Relaxed structures from a DFT study of these cases:
- bis(diethylamino)silane adsorbed on a full inhibitor layer of (dimethylamino)trimethylsilane (bound by SiMe3(NMe2) + H* → SiC3H9* + C2H7N; 2.8 per nm²) on amorphous SiO2 with 4.1 OH per nm²
- the reaction O-H* + SiH2(NEt2)2 → O-SiH2(NEt2)* + HNEt2 (SiH2(NEt2)2 = bis(diethylamino)silane) at a full inhibitor layer of (dimethylamino)trimethylsilane (bound by SiMe3(NMe2) + H* → SiC3H9* + C2H7N; 2.8 per nm²) on amorphous SiO2 with 4.1 OH per nm²
- the reaction O-[C3H9Si]* + SiH2(NEt2)2 → O-SiH2(NEt2)* + [C3H9Si]NEt2 (SiH2(NEt2)2 = bis(diethylamino)silane) at a full inhibitor layer of (dimethylamino)trimethylsilane (bound by SiMe3(NMe2) + H* → SiC3H9* + C2H7N; 2.8 per nm²) on amorphous SiO2 with 4.1 OH per nm²
- bis(diethylamino)silane adsorbed on a full inhibitor layer of (dimethylamino)trimethylsilane (bound by SiMe3(NMe2) + H* → SiC3H9* + C2H7N; 2.8 per nm²), less one molecule per cell, on amorphous SiO2 with 4.1 OH per nm²
- the reaction O-H* + SiH2(NEt2)2 → O-SiH2(NEt2)* + HNEt2 (SiH2(NEt2)2 = bis(diethylamino)silane) at a full inhibitor layer of (dimethylamino)trimethylsilane (bound by SiMe3(NMe2) + H* → SiC3H9* + C2H7N; 2.8 per nm²), less one molecule per cell, on amorphous SiO2 with 4.1 OH per nm²
- the reaction O-[C3H9Si]* + SiH2(NEt2)2 → O-SiH2(NEt2)* + [C3H9Si]NEt2 (SiH2(NEt2)2 = bis(diethylamino)silane) at a full inhibitor layer of (dimethylamino)trimethylsilane (bound by SiMe3(NMe2) + H* → SiC3H9* + C2H7N; 2.8 per nm²), less one molecule per cell, on amorphous SiO2 with 4.1 OH per nm²

They can include metastable forms and reference structures, such as a clean host or a free molecule. Learned potentials proposed many of the starting structures, and made any amorphous part.

A slab (C16H55NO60Si34), relaxed in r2SCAN+rVV10 with the first 34 atoms held:
166
Lattice="12.0481 0 0 -0.1842 12.0409 0 0 0 32.5" pbc="T T F"
H 6.495 8.504 6
H 1.397 2.37 6.221
H 5.891 4.253 6.189
H 11.44 11.547 6.236
O 0.269 11.591 6.618
O 0.771 2.226 6.933
O 8.161 3.645 7.092
H 10.633 4.226 7.212
Si 6.606 3.958 7.436
Si 6.571 8.685 7.449
Si 0.771 0.764 7.654
O 7.192 10.182 7.744
H 2.94 4.14 7.884
Si 9.444 3.98 8.027
O 5.941 2.668 8.148
O 7.549 7.546 8.092
O 5.076 8.57 8.086
O 2.237 0.405 8.21
O 6.488 5.182 8.481
O 9.145 0.083 8.704
O 11.695 0.874 8.784
O 9.067 5.368 8.81
O 3.884 10.753 8.875
O 9.703 2.679 8.951
Si 7.654 6.183 8.968
Si 7.948 10.878 9.001
Si 3.326 0.06 9.347
Si 10.2 1.178 9.301
Si 4.285 9.267 9.312
O 8.806 9.659 9.647
O 2.968 8.441 9.835
O 6.863 11.426 10.101
O 5.329 9.28 10.562
O 2.308 11.819 10.685
Si 3.029 4.307 9.328
O 3.052 5.902 9.463
O 4.472 1.161 9.66
Si 5.364 2.508 9.654
O 4.386 3.737 9.998
O 1.801 3.629 10.14
O 7.38 6.413 10.573
Si 2.852 7.025 10.576
O 6.587 2.616 10.719
O 10.353 1.1 10.904
Si 9.175 9.47 11.222
O 1.401 6.774 11.266
O 10.654 10.046 11.439
O 11.772 3.28 11.584
O 4.115 7.051 11.606
Si 1.344 3.349 11.671
Si 7.1 11.492 11.701
O 9.084 3.187 11.78
O 9.011 7.964 11.781
Si 7.626 2.446 11.941
Si 10.498 2.353 11.922
Si 4.964 8.417 11.926
Si 7.674 7.068 12.041
Si 1.987 0.332 12.11
O 7.952 0.87 12.066
O 8.137 10.342 12.089
O 2.015 1.961 12.195
O 0.274 11.929 12.298
O 6.392 7.962 12.522
O 1.785 4.603 12.634
O 5.803 11.333 12.648
Si 11.365 10.709 12.728
Si 1.222 6.137 12.755
O 3.984 9.291 12.87
O 2.71 11.663 13.243
O 7.93 6.066 13.294
O 0.256 9.498 13.255
O 10.702 1.88 13.442
O 7.06 2.899 13.377
O 11.803 6.041 13.44
H 9.4 3.871 13.731
O 1.931 7.292 13.675
O 10.242 11.342 13.724
Si 3.347 10.339 13.931
H 4.481 4.084 14.314
Si 1.124 8.597 14.275
Si 5.884 11.412 14.29
H 3.994 2.39 14.428
Si 10.173 0.742 14.475
O 9.205 4.161 14.629
O 6.111 0.905 14.715
Si 8.623 5.676 14.724
Si 7.262 2.042 14.765
O 7.132 10.584 14.821
O 8.667 1.221 14.87
O 2.255 9.583 14.863
O 4.514 10.827 14.914
C 4.107 3.314 14.996
Si 11.455 6.514 14.982
O 9.868 6.683 14.99
H 9.409 9.041 15.06
H 3.11 3.631 15.319
O 0.051 7.988 15.312
H 6.212 7.865 15.544
O 11.049 0.65 15.8
O 6.823 2.951 16.009
O 0.06 5.541 16.092
O 7.745 5.77 16.086
H 3.05 6.489 16.099
C 9.266 9.442 16.063
H 9.859 10.354 16.13
Si 7.477 9.86 16.275
Si 5.223 3.141 16.482
C 6.252 8.469 16.453
H 1.612 1.818 16.604
H 5.261 8.904 16.609
H 2.295 7.95 16.748
H 9.682 8.724 16.763
H 1.731 0.105 16.998
H 4.559 0.796 17.026
H 5.393 5.581 16.978
C 2.517 6.904 16.957
C 1.293 1.056 17.317
H 6.466 7.797 17.283
H 7.903 0.015 17.404
Si 11.494 0.888 17.367
H 10.767 3.25 17.358
Si 0.982 5.96 17.432
C 5.055 4.681 17.492
H 9.796 5.499 17.457
C 4.763 1.711 17.583
Si 8.329 5.423 17.622
C 7.185 11.125 17.62
H 1.999 3.705 17.664
H 4 4.804 17.731
H 6.121 11.361 17.691
H 9.471 2.166 17.844
H 3.209 6.895 17.804
C 10.54 2.367 17.96
H 7.871 4.089 18.029
H 11.405 10.542 18.037
H 11.671 7.924 18.096
H 3.874 1.958 18.166
H 1.713 1.301 18.294
H 5.576 1.515 18.287
C 1.441 4.387 18.305
H 5.585 4.588 18.437
H 9.359 7.813 18.369
C 10.904 11.438 18.412
H 9.835 11.232 18.466
C 0.001 7.029 18.597
H 7.507 10.776 18.604
H 0.559 3.859 18.664
N 7.926 6.443 18.94
H 7.861 8.559 18.88
H 10.717 2.606 19.011
H 11.206 6.491 19.031
C 8.563 7.745 19.109
H 2.07 4.621 19.169
H 5.2 6.931 19.151
H 0.648 7.358 19.415
H 11.262 11.614 19.431
H 6.71 5.036 19.866
C 6.998 6.078 20.005
C 5.763 6.966 20.084
H 6.034 8.007 20.274
C 9.164 7.994 20.486
H 9.765 8.905 20.452
H 9.813 7.171 20.79
H 5.11 6.64 20.896
H 7.525 6.107 20.966
H 8.401 8.131 21.254

A slab (C12H44O60Si33), relaxed in r2SCAN+rVV10 with the first 34 atoms held:
149
Lattice="12.0481 0 0 -0.1842 12.0409 0 0 0 27.5" pbc="T T F"
H 6.495 8.504 6
H 1.397 2.37 6.221
H 5.891 4.253 6.189
H 11.44 11.547 6.235
O 0.269 11.591 6.618
O 0.771 2.226 6.933
O 8.161 3.645 7.092
H 10.633 4.226 7.212
Si 6.606 3.958 7.436
Si 6.571 8.685 7.449
Si 0.771 0.764 7.654
O 7.192 10.182 7.743
H 2.94 4.14 7.884
Si 9.444 3.98 8.027
O 5.941 2.668 8.148
O 7.549 7.546 8.092
O 5.076 8.57 8.086
O 2.237 0.405 8.21
O 6.488 5.182 8.481
O 9.145 0.083 8.704
O 11.695 0.874 8.784
O 9.067 5.368 8.81
O 3.884 10.753 8.875
O 9.703 2.679 8.951
Si 7.654 6.183 8.968
Si 7.948 10.878 9
Si 3.326 0.06 9.347
Si 10.2 1.178 9.301
Si 4.285 9.267 9.312
O 8.806 9.659 9.647
O 2.968 8.441 9.835
O 6.863 11.426 10.101
O 5.329 9.28 10.562
O 2.308 11.819 10.685
Si 3.012 4.306 9.332
O 3.037 5.901 9.466
O 4.475 1.16 9.663
Si 5.364 2.515 9.667
O 4.372 3.737 9.99
O 1.789 3.64 10.165
O 7.266 6.479 10.499
Si 2.859 7.025 10.581
O 6.531 2.638 10.802
O 10.318 1.079 10.906
Si 9.216 9.469 11.204
O 1.418 6.795 11.284
O 10.7 10.011 11.44
O 11.728 3.235 11.563
O 4.136 7.043 11.596
Si 1.29 3.332 11.679
O 9.008 7.953 11.701
Si 7.117 11.453 11.722
O 9.046 3.152 11.793
Si 10.451 2.327 11.944
Si 7.662 7.077 11.932
Si 4.97 8.412 11.923
Si 7.599 2.437 12.007
Si 1.993 0.326 12.115
O 7.894 0.854 12.078
O 8.221 10.361 12.095
O 2.003 1.959 12.211
O 0.282 11.916 12.281
O 6.408 7.966 12.535
O 1.645 4.591 12.672
Si 1.125 6.14 12.744
Si 11.449 10.646 12.719
O 5.933 11.173 12.798
O 3.973 9.264 12.87
O 7.955 5.899 12.98
O 0.409 9.451 13.14
O 11.639 6.21 13.269
O 2.701 11.631 13.251
O 10.724 1.798 13.437
O 7.116 2.791 13.518
O 1.888 7.176 13.757
O 10.413 11.216 13.846
Si 3.329 10.301 13.941
Si 1.124 8.539 14.268
Si 5.937 11.245 14.445
Si 10.308 0.657 14.507
Si 8.295 6.051 14.569
O 9.584 7.04 14.675
O 8.754 0.997 14.846
Si 7.37 1.839 14.83
Si 11.146 6.686 14.773
H 6.5 7.333 14.765
O 6.183 0.754 14.878
H 5.295 4.69 14.891
O 2.263 9.501 14.879
O 4.485 10.757 14.945
H 4.238 3.279 15.053
O -0.082 8.041 15.219
O 7.046 10.342 15.18
O 8.766 4.701 15.274
O 6.983 6.688 15.293
H 1.854 3.862 15.62
C 4.735 4.082 15.604
H 8.158 4.065 15.691
O 11.164 0.768 15.851
H 2.074 1.056 15.901
O 11.49 5.576 15.857
H 3.962 4.717 16.043
O 7.213 2.766 16.15
H 0.506 2.919 16.227
H 1.998 11.385 16.342
H 9.441 8.953 16.45
C 1.272 3.639 16.517
H 2.337 6.708 16.525
C 1.844 0.325 16.678
H 11.56 9.845 16.771
Si 7.237 10.035 16.825
Si 5.857 3.411 16.925
H 8.216 7.782 16.939
H 5.29 8.509 16.938
Si 0.037 0.254 17.132
Si 0.449 5.192 17.105
C 8.582 8.792 17.101
H 1.939 3.169 17.241
H 4.749 1.224 17.272
H 8.645 12.023 17.329
C 1.709 6.536 17.403
H 7.124 0.363 17.542
H 6.95 5.559 17.49
C 5.636 9.372 17.512
H 4.834 10.113 17.515
H 2.439 0.584 17.558
C 11.5 10.547 17.604
H 1.235 7.483 17.668
C 7.692 11.627 17.683
C 5.028 2.068 17.907
C 6.506 4.736 18.051
H 8.922 8.868 18.137
H 10.509 10.462 18.051
H 2.37 6.253 18.227
H 4.113 2.459 18.362
H 10.607 4.284 18.412
H 0.18 10.226 18.356
H 12.007 2.353 18.493
H 5.796 9.036 18.541
C 11.663 1.327 18.594
C 11.414 4.995 18.605
H 5.666 1.702 18.714
H 7.256 4.337 18.738
H 5.691 5.15 18.651
H 10.581 1.348 18.752
H 10.956 5.958 18.846
H 7.782 11.445 18.759
H 0.07 0.907 19.496
H 11.965 4.657 19.485

A slab (C20H66N2O60Si34), relaxed in r2SCAN+rVV10 with the first 34 atoms held:
182
Lattice="12.0481 0 0 -0.1842 12.0409 0 0 0 32.5" pbc="T T F"
H 6.495 8.504 6
H 1.397 2.37 6.221
H 5.891 4.253 6.189
H 11.44 11.547 6.236
O 0.269 11.591 6.618
O 0.771 2.226 6.933
O 8.161 3.645 7.092
H 10.633 4.226 7.212
Si 6.606 3.958 7.436
Si 6.571 8.685 7.449
Si 0.771 0.764 7.654
O 7.192 10.182 7.744
H 2.94 4.14 7.884
Si 9.444 3.98 8.027
O 5.941 2.668 8.148
O 7.549 7.546 8.092
O 5.076 8.57 8.086
O 2.237 0.405 8.21
O 6.488 5.182 8.481
O 9.145 0.083 8.704
O 11.695 0.874 8.784
O 9.067 5.368 8.81
O 3.884 10.753 8.875
O 9.703 2.679 8.951
Si 7.654 6.183 8.968
Si 7.948 10.878 9.001
Si 3.326 0.06 9.347
Si 10.2 1.178 9.301
Si 4.285 9.267 9.312
O 8.806 9.659 9.647
O 2.968 8.441 9.835
O 6.863 11.426 10.101
O 5.329 9.28 10.562
O 2.308 11.819 10.685
Si 3.007 4.301 9.333
O 2.975 5.892 9.508
O 4.471 1.166 9.667
Si 5.364 2.52 9.666
O 4.38 3.751 9.987
O 1.796 3.579 10.136
O 7.249 6.499 10.485
Si 2.815 7.036 10.608
O 6.546 2.641 10.789
O 10.345 1.099 10.907
Si 9.197 9.474 11.213
O 1.375 6.808 11.338
O 10.672 10.031 11.474
O 11.759 3.262 11.587
O 4.104 7.055 11.612
Si 1.326 3.324 11.667
O 9 7.955 11.703
Si 7.115 11.475 11.718
O 9.072 3.162 11.793
Si 7.655 7.075 11.922
Si 4.969 8.409 11.925
Si 10.482 2.344 11.951
Si 7.623 2.447 11.988
Si 1.995 0.327 12.11
O 7.931 0.865 12.057
O 8.187 10.353 12.104
O 2.023 1.954 12.219
O 0.28 11.93 12.274
O 6.4 7.944 12.539
O 1.759 4.587 12.619
Si 11.455 10.663 12.733
Si 1.169 6.101 12.806
O 5.911 11.252 12.784
O 7.954 5.849 12.908
O 4.005 9.281 12.888
O 0.43 9.47 13.129
O 2.698 11.629 13.244
O 10.77 1.818 13.446
O 7.119 2.805 13.488
O 11.763 5.983 13.521
O 1.939 7.197 13.751
Si 3.339 10.314 13.946
O 10.457 11.249 13.893
Si 1.145 8.545 14.25
Si 5.924 11.321 14.428
Si 10.345 0.701 14.535
Si 8.415 5.854 14.465
O 9.595 6.968 14.583
O 8.785 1.041 14.839
Si 7.406 1.89 14.816
H 5.181 4.193 14.768
O 6.201 0.821 14.885
O 9.025 4.44 14.942
Si 11.151 6.647 14.92
H 6.449 6.773 14.946
O 2.273 9.514 14.882
O 4.48 10.823 14.944
H 1.635 4.166 15.064
O 7.047 10.427 15.144
H 4.078 2.881 15.19
O -0.061 8.031 15.172
H 2.025 0.345 15.436
H -0.039 3.714 15.355
O 7.097 6.198 15.364
C 4.636 3.729 15.595
H 8.502 3.997 15.632
C 0.957 3.707 15.789
O 11.17 0.835 15.917
H 1.281 2.673 15.897
H 3.92 4.468 15.959
H 11.116 9.92 16.022
O 7.279 2.81 16.149
H 2.327 6.447 16.199
H 9.224 8.785 16.177
O 11.269 5.834 16.276
C 1.893 0.263 16.516
H 7.929 7.756 16.776
Si 7.279 10.132 16.777
Si 5.838 3.221 16.93
C 8.435 8.709 16.923
H 2.298 11.448 16.853
Si 0.107 0.006 16.985
H 2.326 1.156 16.967
H 10.466 3.761 17.01
C 11.489 10.268 16.979
H 5.152 8.892 17.111
C 2.035 6.29 17.24
H 9.05 11.804 17.237
H 5.006 0.899 17.261
H 0.284 9.631 17.252
H 7.651 0.495 17.438
Si 1.138 4.654 17.391
H 9.288 5.724 17.519
H 1.425 7.142 17.536
C 5.644 9.743 17.589
H 4.946 10.582 17.562
C 8.038 11.624 17.598
H 3.093 3.311 17.713
H 6.793 5.393 17.666
H 10.706 10.094 17.718
H 2.947 6.289 17.844
C 5.298 1.727 17.909
H 11.568 2.711 17.869
H 11.473 7.485 17.886
H 8.897 8.692 17.911
C 10.852 3.52 17.998
Si 10.596 6.292 17.961
C 6.183 4.607 18.114
H 9.267 2.188 18.41
C 2.272 3.535 18.395
H 5.236 5.057 18.426
N 11.631 4.747 18.454
H 6.112 1.39 18.554
H 4.455 1.962 18.56
H 5.817 9.483 18.638
H 1.832 2.573 18.658
H 8.092 11.443 18.677
C 11.9 0.46 18.787
C 9.732 3.047 18.898
H 8.965 3.807 19.023
H 6.678 4.24 19.015
H 10.844 0.425 19.059
H 7.203 7.584 19.126
H 0.273 1.391 19.156
H 2.709 3.966 19.296
H 0.16 11.688 19.333
H 8.413 5.487 19.505
N 9.908 6.902 19.505
H 11.308 8.418 19.676
H 10.077 2.725 19.881
C 11.943 4.668 19.914
H 1.835 5.668 19.941
H 9.67 8.964 19.928
H 0.308 3.679 20.126
C 8.701 6.355 20.096
H 0.458 6.743 20.148
C 7.496 7.293 20.135
C 10.361 8.128 20.139
C 0.845 5.754 20.382
H 11.001 4.764 20.455
H 6.646 6.785 20.599
H 7.691 8.201 20.71
H 8.891 5.98 21.115
H 0.959 5.684 21.465
C 10.535 8.054 21.655
H 11.18 7.224 21.947
H 10.981 8.979 22.026
H 9.578 7.924 22.165

A slab (C13H47NO60Si33), relaxed in r2SCAN+rVV10 with the first 34 atoms held:
154
Lattice="12.0481 0 0 -0.1842 12.0409 0 0 0 32.5" pbc="T T F"
H 6.495 8.504 6
H 1.397 2.37 6.221
H 5.891 4.253 6.189
H 11.44 11.547 6.236
O 0.269 11.591 6.618
O 0.771 2.226 6.933
O 8.161 3.645 7.092
H 10.633 4.226 7.212
Si 6.606 3.958 7.436
Si 6.571 8.685 7.449
Si 0.771 0.764 7.654
O 7.192 10.182 7.744
H 2.94 4.14 7.884
Si 9.444 3.98 8.027
O 5.941 2.668 8.148
O 7.549 7.546 8.092
O 5.076 8.57 8.086
O 2.237 0.405 8.21
O 6.488 5.182 8.481
O 9.145 0.083 8.704
O 11.695 0.874 8.784
O 9.067 5.368 8.81
O 3.884 10.753 8.875
O 9.703 2.679 8.951
Si 7.654 6.183 8.968
Si 7.948 10.878 9.001
Si 3.326 0.06 9.347
Si 10.2 1.178 9.301
Si 4.285 9.267 9.312
O 8.806 9.659 9.647
O 2.968 8.441 9.835
O 6.863 11.426 10.101
O 5.329 9.28 10.562
O 2.308 11.819 10.685
Si 3.008 4.302 9.327
O 3.012 5.898 9.467
O 4.47 1.163 9.663
Si 5.356 2.519 9.658
O 4.372 3.745 9.989
O 1.791 3.605 10.141
O 7.289 6.462 10.511
Si 2.848 7.023 10.583
O 6.542 2.646 10.762
O 10.34 1.102 10.908
Si 9.212 9.491 11.214
O 1.411 6.775 11.301
O 10.685 10.042 11.514
O 11.75 3.268 11.575
O 4.138 7.038 11.585
Si 1.319 3.318 11.666
O 9.017 7.971 11.701
Si 7.112 11.481 11.719
O 9.049 3.185 11.754
Si 10.457 2.369 11.927
Si 7.679 7.086 11.935
Si 4.977 8.402 11.917
Si 7.604 2.468 11.969
Si 2.004 0.295 12.128
O 7.9 0.884 12.066
O 8.2 10.374 12.097
O 1.995 1.929 12.195
O 0.312 11.857 12.375
O 6.419 7.968 12.525
O 1.754 4.566 12.641
Si 1.205 6.102 12.775
Si 11.394 10.656 12.833
O 5.912 11.225 12.781
O 4.005 9.251 12.884
O 7.993 5.954 13.028
O 2.749 11.611 13.242
O 10.694 1.864 13.433
O 7.071 2.874 13.445
O 11.77 6.037 13.431
O 0.227 9.405 13.371
O 1.953 7.208 13.719
O 10.351 11.318 13.905
Si 3.362 10.285 13.951
Si 1.146 8.493 14.349
Si 5.925 11.332 14.425
Si 10.214 0.774 14.526
H 1.348 1.67 14.599
Si 8.351 6.162 14.606
H 4.244 3.431 14.684
H 5.201 4.918 14.721
O 9.724 7.029 14.7
O 6.083 0.856 14.811
O 8.658 1.134 14.825
Si 7.263 1.953 14.784
H 6.669 7.603 14.777
Si 11.247 6.548 14.904
O 2.287 9.5 14.881
O 4.515 10.753 14.959
O 7.109 10.526 15.146
C 4.611 4.231 15.333
O 7.124 6.951 15.322
O 8.693 4.792 15.358
O 0.108 7.825 15.396
H 2.64 1.09 15.649
C 1.687 1.622 15.635
H 8.025 4.171 15.706
H 3.743 4.782 15.703
O 10.981 0.942 15.917
H 1.873 2.653 15.948
O 11.401 5.409 16.031
O 7.032 2.903 16.074
H 0.278 10.445 16.231
H 9.891 10.099 16.314
H 9.151 8.505 16.429
Si 0.383 0.836 16.717
Si 5.62 3.558 16.743
Si 7.48 10.291 16.77
C 9.152 9.506 16.855
H 4.535 1.348 17.046
H 2.022 5.185 17.146
H 6.066 8.265 17.063
C 0.505 11.08 17.088
H 8.538 0.517 17.358
H 6.712 5.689 17.397
H 1.544 10.894 17.371
Si 10.636 5.235 17.489
C 6.146 9.242 17.539
H 5.174 9.738 17.478
H 6.782 0.447 17.56
H 9.608 6.309 17.552
C 4.702 2.229 17.668
H 10.006 3.908 17.67
C 7.524 11.923 17.674
H 0.601 7.105 17.822
C 6.207 4.872 17.915
H 9.477 9.431 17.897
H -0.137 10.751 17.908
H 3.723 2.611 17.975
H 2.981 6.406 18.006
C 2.176 5.674 18.11
H 0.203 2.841 18.159
C 0.244 1.761 18.319
H 5.361 5.297 18.461
H 5.238 1.922 18.568
H 6.899 4.447 18.647
C 0.878 6.339 18.553
H 6.373 9.077 18.597
N 11.835 5.379 18.696
H 7.649 11.718 18.742
H 2.494 4.914 18.828
H 11.405 1.458 18.881
H 1.119 1.552 18.941
H 1.03 6.867 19.501
H 11.087 3.87 19.913
C 11.687 4.779 20.013
H 0.624 4.453 20.372
H 10.021 5.956 20.738
C 11.037 5.698 21.044
H 11.597 6.627 21.161
H 10.989 5.212 22.021

A slab (C20H66N2O60Si34), relaxed in r2SCAN+rVV10 with the first 34 atoms held:
182
Lattice="12.0481 0 0 -0.1842 12.0409 0 0 0 32.5" pbc="T T F"
H 6.495 8.504 6
H 1.397 2.37 6.221
H 5.891 4.253 6.189
H 11.44 11.547 6.236
O 0.269 11.591 6.618
O 0.771 2.226 6.933
O 8.161 3.645 7.092
H 10.633 4.226 7.212
Si 6.606 3.958 7.436
Si 6.571 8.685 7.449
Si 0.771 0.764 7.654
O 7.192 10.182 7.744
H 2.94 4.14 7.884
Si 9.444 3.98 8.027
O 5.941 2.668 8.148
O 7.549 7.546 8.092
O 5.076 8.57 8.086
O 2.237 0.405 8.21
O 6.488 5.182 8.481
O 9.145 0.083 8.704
O 11.695 0.874 8.784
O 9.067 5.368 8.81
O 3.884 10.753 8.875
O 9.703 2.679 8.951
Si 7.654 6.183 8.968
Si 7.948 10.878 9.001
Si 3.326 0.06 9.347
Si 10.2 1.178 9.301
Si 4.285 9.267 9.312
O 8.806 9.659 9.647
O 2.968 8.441 9.835
O 6.863 11.426 10.101
O 5.329 9.28 10.562
O 2.308 11.819 10.685
Si 2.999 4.294 9.329
O 2.974 5.886 9.496
O 4.472 1.164 9.665
Si 5.358 2.521 9.662
O 4.37 3.746 9.988
O 1.783 3.563 10.118
O 7.285 6.479 10.503
Si 2.821 7.032 10.594
O 6.544 2.648 10.774
O 10.338 1.099 10.909
Si 9.207 9.486 11.211
O 1.373 6.822 11.306
O 10.68 10.049 11.471
O 11.755 3.254 11.596
O 4.115 7.043 11.594
Si 1.323 3.319 11.656
O 9.016 7.97 11.712
Si 7.112 11.474 11.718
O 9.061 3.167 11.783
Si 7.683 7.075 11.937
Si 4.974 8.398 11.92
Si 10.468 2.346 11.952
Si 7.61 2.457 11.98
Si 1.993 0.32 12.114
O 7.903 0.873 12.067
O 8.197 10.365 12.101
O 2.018 1.949 12.212
O 0.283 11.915 12.312
O 6.407 7.932 12.534
O 1.769 4.602 12.572
Si 1.175 6.114 12.768
Si 11.426 10.667 12.762
O 5.911 11.218 12.78
O 4.003 9.26 12.885
O 8.027 5.896 12.965
O 0.342 9.45 13.215
O 2.706 11.614 13.234
O 10.722 1.823 13.454
O 7.088 2.837 13.468
O 11.761 6.008 13.467
O 1.939 7.208 13.716
Si 3.333 10.294 13.94
O 10.396 11.267 13.886
Si 1.134 8.523 14.282
Si 5.902 11.32 14.421
Si 10.269 0.71 14.535
Si 8.424 5.895 14.543
H 1.024 4.144 14.736
O 6.131 0.834 14.828
O 8.711 1.066 14.836
Si 7.329 1.909 14.793
H 4.226 3.037 14.803
H 5.164 4.533 14.758
O 9.678 6.906 14.751
H 6.497 6.946 14.898
O 2.267 9.505 14.879
O 4.47 10.8 14.941
Si 11.247 6.552 14.954
O 8.92 4.463 15.081
O 7.026 10.463 15.187
O 0.001 7.949 15.261
H 1.892 0.271 15.422
C 4.59 3.87 15.41
O 7.093 6.354 15.368
H 0.094 3.007 15.657
C 0.99 3.633 15.695
H 8.29 3.989 15.656
H 1.852 2.972 15.757
H 3.72 4.427 15.763
O 11.056 0.828 15.936
H 11.031 9.887 16.042
O 7.143 2.825 16.124
O 11.491 5.614 16.212
H 2.324 6.578 16.188
H 9.089 8.724 16.357
C 1.771 0.252 16.507
Si 5.665 3.292 16.813
Si 7.174 10.205 16.835
H 2.165 1.19 16.894
H 2.206 11.479 16.895
Si 12.045 0.002 16.997
H 7.716 7.817 16.971
C 11.36 10.263 17.006
H 4.733 1.004 17.051
H 10.264 3.842 17.054
Si 0.815 4.85 17.135
C 8.273 8.746 17.078
H 5.01 9.013 17.139
C 1.908 6.392 17.184
H 0.139 9.631 17.338
H 8.911 11.932 17.275
H 7.486 0.563 17.49
H 9.162 5.908 17.479
H 1.352 7.29 17.458
H 6.713 5.394 17.631
C 5.515 9.858 17.616
H 4.836 10.711 17.578
C 7.911 11.714 17.647
C 4.997 1.815 17.73
H 2.835 3.726 17.724
H 10.539 10.12 17.711
H 2.749 6.281 17.872
H 11.122 7.486 17.906
H 11.348 2.84 18.001
C 6.014 4.656 18.029
C 10.599 3.628 18.068
H 8.699 8.772 18.082
H 4.105 2.084 18.3
C 1.911 3.752 18.308
H 5.08 5.177 18.259
Si 10.275 6.365 18.329
H 5.738 1.444 18.442
H 9.045 2.23 18.425
H 1.597 2.71 18.405
N 11.32 4.866 18.551
H 5.675 9.601 18.668
H 7.977 11.54 18.726
C 11.789 0.509 18.783
C 9.434 3.133 18.9
H 8.618 3.855 18.919
H 10.729 0.549 19.044
H 6.403 4.257 18.968
H 0.216 1.432 19.108
H 2.186 4.116 19.298
H 6.921 7.489 19.29
H -0.001 11.738 19.371
H 1.505 5.91 19.841
N 9.596 6.943 19.811
H 9.712 2.881 19.924
H 8.184 5.428 19.885
H 10.939 8.523 19.901
C 11.744 4.707 19.969
H 0.191 3.74 20.067
H 9.282 9.007 20.165
C 7.156 7.245 20.326
C 0.604 5.827 20.443
C 8.397 6.362 20.404
H 0.096 6.789 20.414
C 10.013 8.214 20.393
H 10.852 4.684 20.602
H 6.298 6.722 20.754
H 7.284 8.178 20.879
H 0.899 5.642 21.477
H 8.586 6.087 21.451
C 10.222 8.179 21.903
H 10.912 7.385 22.192
H 10.633 9.132 22.241
H 9.283 8.019 22.436
